Relaxed surfaces of Cu2HgSiTe3Se (Cm)

Miller indices refer to the conventional cell with roughly a = 8.6 Å, b = 8.6 Å, c = 7.2 Å, beta = 126.1°. A slab's termination, or an adsorbate's site, needn't be the most stable one. Unless it was free, the lattice is the bulk crystal's, which may come from another functional.

A (15-1) slab (14 Cu, 7 Hg, 7 Se, 7 Si and 21 Te atoms), relaxed in r2SCAN+rVV10 with the first 21 atoms held:
56
Lattice="7.1975 0 0 1.6265 17.5463 0 0 0 25.6271" pbc="T T F"
Si 3.628 1.216 11.008
Te 1.93 10.651 11.04
Te 6.076 0.533 11.18
Te 4.484 7.256 11.496
Cu 2.104 8.161 11.586
Hg 7.81 15.335 11.868
Se 3.213 14.406 12.102
Cu 4.658 4.804 12.191
Te 7.038 4.049 12.697
Si 3.165 12.16 12.665
Te 5.612 11.477 12.837
Te 2.394 0.654 13.153
Cu 7.211 1.558 13.243
Hg 5.72 8.732 13.526
Se 1.123 7.804 13.759
Cu 4.194 15.747 13.848
Si 1.075 5.557 14.322
Te 6.574 14.992 14.354
Te 3.522 4.875 14.494
Te 1.93 11.598 14.81
Cu 6.748 12.502 14.9
Se 7.784 16.657 7.174
Te 4.838 6.288 7.459
Te 3.234 13.801 7.723
Te 7.01 2.759 7.86
Cu 2.588 6.839 8.127
Si 8.229 14.838 8.207
Cu 5.057 4.036 8.74
Se 5.868 10.02 8.679
Cu 0.061 0.42 8.891
Hg 3.617 11.363 8.97
Te 4.183 17.396 9.204
Si 5.661 7.8 9.296
Te 0.831 7.006 9.758
Te 6.601 13.831 9.806
Cu 4.215 14.933 9.897
Hg 0.778 4.037 10.03
Se 3.58 3.483 10.505
Cu 6.718 11.348 10.5
Se 6.06 1.194 15.322
Hg 3.263 2.107 15.411
Cu 1.983 9.129 15.565
Te 4.434 8.501 16.07
Si 7.739 16.534 16.059
Cu 4.937 6.04 16.247
Te 3.065 15.912 16.169
Hg 3.588 13.207 16.329
Cu 0.264 2.626 16.53
Te 7.256 5.161 16.586
Si 6.15 10.057 17.014
Se 5.905 12.286 17.182
Cu 4.707 17.249 17.561
Te 0.97 9.193 17.924
Te 2.187 1.966 17.971
Hg 3.524 4.806 18.05
Te 6.743 16.019 18.229

A (310) slab (10 Cu, 5 Hg, 5 Se, 5 Si and 15 Te atoms), relaxed in r2SCAN+rVV10 with the first 14 atoms held:
40
Lattice="7.121 0 0 2.5042 13.2681 0 0 0 25.0306" pbc="T T F"
Si 3.743 8.257 10.686
Te 6.293 12.614 10.93
Cu 7.096 10.196 11.255
Te 6.977 1.587 11.56
Hg 3.619 12.372 11.831
Se 3.467 3.404 12.289
Cu 4.592 1.276 12.423
Te 6.977 5.342 12.568
Si 1.239 3.24 12.901
Te 3.788 7.597 13.145
Cu 4.592 5.179 13.471
Te 6.977 9.838 13.775
Hg 8.236 7.355 14.047
Se 3.467 11.655 14.505
Te 4.969 11.92 6.946
Se 5.96 0.373 7.76
Te 2.395 2.223 8.076
Hg 5.739 9.841 8.342
Cu 2.839 11.941 8.357
Si 3.821 0.219 8.511
Te 6.437 4.438 8.463
Cu 7.148 2.055 9.04
Te 2.488 6.68 9.242
Hg 3.912 4.182 9.378
Cu 7.328 6.047 10.156
Se 6.068 8.237 10.239
Te 2.371 10.391 10.295
Te 4.439 0.408 14.806
Cu 4.684 9.345 14.97
Cu 1.964 0.36 15.159
Hg 5.501 2.942 15.225
Si 8.343 11.519 15.251
Te 1.17 2.753 15.418
Cu 1.673 5.259 15.796
Te 4.18 5.255 16.126
Si 5.454 7.452 16.347
Se 7.63 6.933 16.934
Cu 1.775 8.867 17.137
Te 4.234 9.2 17.523
Te 8.008 11.167 17.62

A (310) slab (10 Cu, 5 Hg, 5 Se, 5 Si and 15 Te atoms), relaxed in r2SCAN+rVV10 with the first 14 atoms held:
40
Lattice="7.121 0 0 2.5042 13.2681 0 0 0 25.0306" pbc="T T F"
Si 3.743 8.257 10.686
Te 6.293 12.614 10.93
Cu 7.096 10.196 11.255
Te 6.977 1.587 11.56
Hg 3.619 12.372 11.831
Se 3.467 3.404 12.289
Cu 4.592 1.276 12.423
Te 6.977 5.342 12.568
Si 1.239 3.24 12.901
Te 3.788 7.597 13.145
Cu 4.592 5.179 13.471
Te 6.977 9.838 13.775
Hg 8.236 7.355 14.047
Se 3.467 11.655 14.505
Te 4.97 11.923 6.95
Se 5.958 0.374 7.76
Te 2.402 2.234 8.078
Hg 5.744 9.843 8.345
Cu 2.837 11.942 8.355
Si 3.817 0.224 8.514
Te 6.425 4.435 8.47
Cu 7.152 2.054 9.036
Te 2.491 6.676 9.239
Hg 3.91 4.181 9.428
Cu 7.327 6.048 10.153
Se 6.07 8.236 10.241
Te 2.371 10.39 10.292
Te 4.442 0.404 14.802
Cu 4.696 9.322 14.974
Cu 1.968 0.356 15.16
Si 8.347 11.518 15.248
Hg 5.521 2.907 15.309
Te 1.189 2.749 15.418
Cu 1.693 5.25 15.795
Te 4.198 5.233 16.124
Si 5.474 7.434 16.34
Se 7.656 6.925 16.932
Cu 1.801 8.858 17.137
Te 4.259 9.178 17.532
Te 8.03 11.157 17.617

A (021) slab (6 Cu, 3 Hg, 3 Se, 3 Si and 9 Te atoms), relaxed in r2SCAN+rVV10 with the first 8 atoms held:
24
Lattice="7.169 0 0 -0.0764 8.51 0 0 0 22.2115" pbc="T T F"
Cu 1.298 4.234 10.56
Hg 4.882 2.162 10.69
Si 4.905 6.523 10.737
Cu 1.122 8.488 10.746
Te 2.441 6.387 11.327
Te 2.25 2.13 11.636
Se 6.036 8.356 11.588
Te 6.156 4.502 11.651
Si 0.506 2.33 6.755
Cu 3.995 0.173 7.846
Te 5.288 2.252 7.817
Hg 0.49 6.378 7.832
Cu 3.791 4.21 7.889
Te 1.565 0.376 8.209
Se 1.515 4.013 8.185
Te 4.878 6.431 8.168
Cu 5.967 0.01 14.032
Si 2.379 2.257 14.182
Cu 5.766 4.2 14.188
Hg 2.128 6.464 14.251
Te 7.12 2.134 14.955
Se 3.481 4.098 14.957
Te 3.634 0.249 15.127
Te 6.704 6.376 15.139

A (13-2) slab (10 Cu, 5 Hg, 5 Se, 5 Si and 15 Te atoms), relaxed in r2SCAN+rVV10 with the first 15 atoms held:
40
Lattice="7.169 0 0 2.4304 13.24 0 0 0 25.1398" pbc="T T F"
Si 7.489 3.525 10.632
Te 7.264 12.289 10.902
Cu 3.881 1.36 11.395
Se 3.957 10.096 11.54
Hg 2.727 12.565 11.806
Te 7.531 8.262 12.302
Cu 6.212 10.441 12.319
Te 4.077 6.357 12.477
Si 2.826 8.545 12.837
Te 7.34 4.07 13.106
Cu 6.388 6.381 13.6
Se 4.034 1.876 13.745
Hg 2.803 4.346 14.011
Te 0.438 0.042 14.506
Cu 6.288 2.222 14.524
Se 8.558 12.861 7.075
Te 4.992 11.231 7.644
Te 8.659 9.334 8.102
Hg 5.356 1.644 8.285
Te 4.577 7.206 8.43
Cu 3.389 13.017 8.354
Si 7.34 11.421 8.49
Cu 3.813 9.526 9.172
Se 1.324 5.048 9.33
Hg 7.036 7.493 9.525
Cu 3.522 5.635 10.064
Te 1.577 1.309 10.234
Te 4.934 3.418 10.186
Te 6.502 11.37 14.658
Si 2.913 0.38 15.181
Cu 8.906 11.235 15.193
Te 2.698 8.983 15.384
Hg 5.451 9.075 15.725
Se 6.556 6.71 15.941
Cu 1.693 6.834 16.143
Te 3.005 4.906 16.877
Te 6.469 2.852 17.025
Cu 1.777 2.748 17.205
Si 5.533 5.143 17.405
Te 3.121 0.705 17.579

A (132) slab (12 Cu, 6 Hg, 6 Se, 6 Si and 18 Te atoms), relaxed in r2SCAN+rVV10 with the first 19 atoms held:
48
Lattice="11.0782 0 0 -2.9927 10.7624 0 0 0 24.638" pbc="T T F"
Te 9.866 2.303 10.487
Te 6.206 3.777 10.641
Si 4.524 5.677 10.657
Cu 0.847 6.947 11.093
Se 2.392 5.117 11.366
Hg 7.889 8.321 11.497
Te -1.48 6.123 11.755
Cu 4.002 9.715 11.829
Te 5.276 7.523 12.242
Si 2.927 0.135 12.412
Te 1.616 8.997 12.396
Cu 10.328 1.404 12.849
Se -2.198 10.337 13.122
Hg 6.291 2.779 13.252
Te 8.001 0.58 13.511
Cu 2.405 4.173 13.584
Te 3.678 1.98 13.997
Te 0.019 3.454 14.151
Si 9.415 5.355 14.167
Te 1.128 4.094 6.971
Se 8.481 5.289 7.756
Si -0.428 5.726 7.803
Te 4.609 6.128 8.158
Cu 6.975 6.986 8.305
Si 9.071 0.766 8.496
Hg 3.411 8.502 8.645
Te 0.478 7.865 8.664
Te 7.536 9.357 8.839
Cu -1.134 9.697 9.09
Hg 1.301 3.242 9.652
Se 4.046 10.761 9.657
Cu 5.371 1.573 9.903
Te 2.975 0.962 9.987
Cu 8.623 4.498 10.041
Se 7.173 4.961 14.671
Cu 5.399 6.726 14.685
Hg 1.695 7.668 15.003
Cu -2.283 9.366 15.396
Te 3.359 5.547 15.509
Te -0.998 7.132 15.791
Cu 3.849 0.373 15.916
Si 4.701 10.421 15.891
Cu 7.596 3.271 16.093
Te 6.413 8.578 16.091
Hg -0.146 1.709 16.414
Se 2.624 9.776 16.577
Te 1.774 0.014 17.252
Te 8.335 1.492 17.543

A (10-1) slab (8 Cu, 4 Hg, 4 Se, 4 Si and 12 Te atoms), relaxed in r2SCAN+rVV10 with the first 16 atoms held:
32
Lattice="7.1975 0 0 0 8.5429 0 0 0 25.559" pbc="T T F"
Si 1.538 4.271 10.534
Hg 1.539 0 10.664
Cu 5.121 2.02 10.746
Cu 5.121 6.523 10.746
Te 3.985 4.271 11.238
Se 4.141 0 11.622
Te 0.304 2.328 11.601
Te 0.304 6.215 11.601
Si 4.092 0 13.937
Cu 0.477 2.251 14.15
Hg 4.093 4.271 14.068
Cu 0.477 6.292 14.15
Te 6.539 0 14.642
Te 2.858 1.944 15.005
Se 6.694 4.271 15.025
Te 2.858 6.599 15.005
Si 6.08 0 6.642
Te 1.266 0 7.761
Hg 6.023 4.271 7.847
Cu 2.491 2.15 7.88
Cu 2.491 6.393 7.88
Te 4.936 1.815 8.18
Se 1.549 4.271 8.205
Te 4.936 6.728 8.18
Si 6.697 4.271 17.356
Hg 6.926 0 17.622
Cu 3.073 2.05 17.575
Cu 3.073 6.493 17.575
Te 1.9 4.271 18.2
Se 2.238 0 18.347
Te 5.501 2.319 18.437
Te 5.501 6.224 18.437

A (40-1) slab (12 Cu, 6 Hg, 6 Se, 6 Si and 18 Te atoms), relaxed in r2SCAN+rVV10 with the first 18 atoms held:
48
Lattice="8.5429 0 0 -4.2714 12.2316 0 0 0 25.9363" pbc="T T F"
Te 4.271 9.742 10.795
Se 0 9.508 11.136
Cu -2.02 10.778 11.472
Cu 2.02 10.778 11.472
Te -1.944 5.977 11.927
Te 1.944 5.977 11.927
Hg 4.271 7.439 12.443
Si 0 7.548 12.37
Te 4.271 2.909 12.798
Se 0 2.674 13.139
Cu 2.02 3.945 13.475
Cu 6.523 3.945 13.475
Te -2.328 11.375 13.93
Te 2.328 11.375 13.93
Hg 4.271 0.606 14.446
Si 0 0.714 14.373
Te 0 8.307 14.801
Se 4.271 8.072 15.141
Se 4.271 10.71 6.797
Te -2.404 7.393 7.736
Te 2.404 7.393 7.736
Cu -2.962 12.014 8.112
Cu 2.962 12.014 8.112
Si 4.271 8.966 8.35
Te 0 4.368 8.477
Hg 0 8.271 8.684
Se 4.271 4.186 9.085
Cu 2.155 5.419 9.393
Cu 6.388 5.419 9.393
Te 2.297 0.713 10.117
Te 6.246 0.713 10.117
Si 4.271 2.318 10.289
Hg 0 2.433 10.301
Cu -2.273 9.388 15.589
Cu 2.273 9.388 15.589
Hg 0 5.796 15.925
Te 2.405 4.523 15.978
Te 6.138 4.523 15.978
Si 4.271 6.245 16.58
Cu 2.36 2.18 16.842
Cu 6.183 2.18 16.842
Te 0 1.313 16.851
Se 4.271 1.061 17.512
Hg 4.271 10.839 17.485
Si 0 11.011 17.658
Te -1.935 9.503 18.173
Te 1.935 9.503 18.173
Te 4.271 6.923 18.883

A (13-3) slab (12 Cu, 6 Hg, 6 Se, 6 Si and 18 Te atoms), relaxed in r2SCAN+rVV10 with the first 19 atoms held:
48
Lattice="11.1216 0 0 -3.0303 10.758 0 0 0 24.5391" pbc="T T F"
Si 2.722 2.363 10.342
Te 0.343 3.246 10.412
Se 9.033 6.525 10.628
Cu 0.183 5.751 10.848
Te 6.536 10.23 11.051
Te 7.635 3.002 11.34
Hg -1.992 9.213 11.297
Cu 9.879 1.866 11.865
Si 7.606 5.435 12.092
Te 5.228 6.318 12.162
Se 2.796 9.597 12.378
Cu 5.068 8.823 12.598
Te 3.329 2.544 12.8
Hg 5.923 1.527 13.047
Te 1.398 6.074 13.089
Cu 3.642 4.938 13.614
Si 1.369 8.506 13.841
Te -1.009 9.389 13.911
Se -0.411 1.91 14.127
Se 10.168 0.279 7.098
Te 7.659 4.083 7.274
Te 5.87 7.538 7.768
Hg 9.83 2.782 8.167
Cu -2.095 10.701 8.263
Te 6.506 0.112 8.516
Si 5.806 9.931 8.615
Cu 7.668 6.096 8.761
Se 4.119 3.408 8.921
Cu 6.446 2.671 9.036
Te 1.484 7.085 9.09
Hg 4.039 6.17 9.484
Te -0.145 10.637 9.678
Cu 2.157 9.306 10.045
Cu 1.846 1.16 14.373
Te 8.283 5.451 14.563
Cu 8.344 7.893 14.72
Te 6.32 9.29 14.839
Hg -0.156 4.516 14.877
Cu 6.445 3.977 15.441
Te 7.034 1.597 15.687
Se 4.451 5.062 15.915
Si 9.593 0.946 16.011
Hg 4.283 7.972 15.966
Cu 5.019 0.272 16.246
Te 1.685 8.551 16.367
Si 2.775 3.779 16.716
Te 2.84 1.352 16.778
Te 0.751 4.778 17.541
